Relaxed structures: C2/m NbSb2(10-1) on Pnma TiSi(001)

2 cells of NbSb2(10-1) on 3 of TiSi(001), with [010] along [010]; the film is strained by +3.2% and −0.8% in the plane and −0.4% along its normal. The learned potential PET-MAD placed the film on the substrate, for up to three pairs of terminations. DFT then relaxed up to 6 Å on each side of the interface, with the rest of the substrate held and the rest of the film rigid, and the same atoms of each slab alone.

The interface (12 Nb, 24 Sb, 30 Si and 30 Ti atoms), relaxed in r2SCAN+rVV10:
96
Lattice="3.6269 0 0 0 19.4995 0 0 0 38.4" pbc="T T F"
Si 2.719 0.216 7.52
Si 2.719 6.716 7.52
Si 2.719 13.215 7.52
Ti 0.904 1.908 7.618
Ti 0.904 8.408 7.618
Ti 0.904 14.907 7.618
Si 2.718 3.554 8.445
Si 2.718 10.054 8.445
Si 2.718 16.554 8.445
Ti 0.905 5.382 8.68
Ti 0.905 11.882 8.68
Ti 0.905 18.382 8.68
Ti 2.719 1.163 9.968
Si 0.906 2.981 10.003
Ti 2.719 7.663 9.968
Si 0.906 9.481 10.003
Ti 2.719 14.163 9.968
Si 0.906 15.981 10.003
Ti 2.72 4.403 11.128
Si 0.906 6.213 11.079
Ti 2.72 10.903 11.128
Si 0.906 12.713 11.079
Ti 2.72 17.403 11.128
Si 0.906 19.213 11.079
Ti 0.907 2.107 12.416
Ti 0.907 8.607 12.416
Ti 0.907 15.107 12.416
Si 2.72 0.286 12.498
Si 2.72 6.786 12.498
Si 2.72 13.286 12.498
Si 2.72 3.536 13.548
Si 2.72 10.036 13.548
Si 2.72 16.536 13.548
Ti 0.907 5.35 13.626
Ti 0.907 11.866 13.624
Ti 0.907 18.336 13.612
Ti 2.72 1.126 14.919
Ti 2.72 7.672 14.91
Ti 2.721 14.156 14.897
Si 0.907 2.958 15.009
Si 0.907 9.485 14.984
Si 0.907 15.943 15.022
Si 0.907 6.233 16.02
Ti 2.721 10.987 16.026
Si 0.907 12.789 16.041
Si 0.907 19.171 16.008
Ti 2.721 17.352 16.134
Ti 2.721 4.353 16.197
Ti 0.907 2.041 17.389
Ti 0.908 8.662 17.363
Si 2.721 0.2 17.486
Si 2.721 13.331 17.524
Ti 0.908 15.118 17.522
Si 2.721 6.823 17.594
Ti 0.907 5.207 18.385
Si 2.721 10.131 18.362
Ti 0.908 11.856 18.529
Ti 0.908 18.14 18.469
Si 2.721 16.428 18.735
Si 2.721 3.349 18.755
Sb 0.909 0.701 20.143
Sb 0.909 9.481 20.245
Sb 0.909 13.914 20.412
Sb 0.909 4.362 20.912
Nb 2.723 11.766 21.194
Nb 2.722 2.317 21.492
Nb 2.723 18.597 21.803
Nb 2.723 8.818 22.261
Sb 0.909 16.354 22.275
Sb 0.91 6.649 22.588
Sb 0.909 0.913 23.296
Sb 0.909 10.761 23.302
Sb 2.723 13.388 23.896
Sb 2.723 3.688 24.016
Sb 2.723 17.512 24.543
Sb 2.723 7.716 24.829
Nb 0.909 15.345 25.13
Nb 0.909 5.571 25.276
Nb 0.909 2.41 25.898
Nb 0.909 12.159 25.898
Sb 2.724 0.273 26.459
Sb 2.724 10.023 26.459
Sb 2.723 4.269 27.162
Sb 2.723 14.019 27.162
Sb 0.909 7.085 27.779
Sb 0.909 16.834 27.779
Sb 0.909 1.425 28.789
Sb 0.909 11.175 28.789
Nb 2.721 8.887 29.074
Nb 2.721 18.637 29.074
Nb 2.722 5.767 29.594
Nb 2.722 15.517 29.594
Sb 0.907 3.78 30.514
Sb 0.907 13.53 30.514
Sb 0.907 7.637 31.009
Sb 0.907 17.387 31.009

The strained slab of C2/m NbSb2(10-1) alone (12 Nb and 24 Sb atoms), relaxed in r2SCAN+rVV10:
36
Lattice="3.6269 0 0 0 19.4995 0 0 0 24" pbc="T T F"
Sb 0.914 0.239 6.603
Sb 0.914 9.989 6.604
Sb 0.915 4.141 7.118
Sb 0.914 13.89 7.118
Nb 2.727 2.14 7.876
Nb 2.727 11.889 7.876
Nb 2.727 8.755 8.459
Nb 2.727 18.505 8.459
Sb 0.914 6.5 8.806
Sb 0.914 16.249 8.806
Sb 0.914 0.882 9.762
Sb 0.914 10.632 9.762
Sb 2.727 3.608 10.389
Sb 2.727 13.357 10.389
Sb 2.727 7.709 11.115
Sb 2.727 17.459 11.115
Nb 0.914 5.548 11.617
Nb 0.914 15.298 11.617
Nb 0.914 2.36 12.324
Nb 0.914 12.11 12.324
Sb 2.729 0.224 12.885
Sb 2.729 9.974 12.885
Sb 2.728 4.22 13.587
Sb 2.728 13.969 13.587
Sb 0.914 7.035 14.205
Sb 0.914 16.785 14.205
Sb 0.913 1.376 15.215
Sb 0.913 11.126 15.215
Nb 2.726 8.838 15.499
Nb 2.726 18.587 15.499
Nb 2.727 5.717 16.019
Nb 2.727 15.467 16.019
Sb 0.912 3.731 16.94
Sb 0.912 13.48 16.94
Sb 0.911 7.587 17.434
Sb 0.911 17.337 17.434
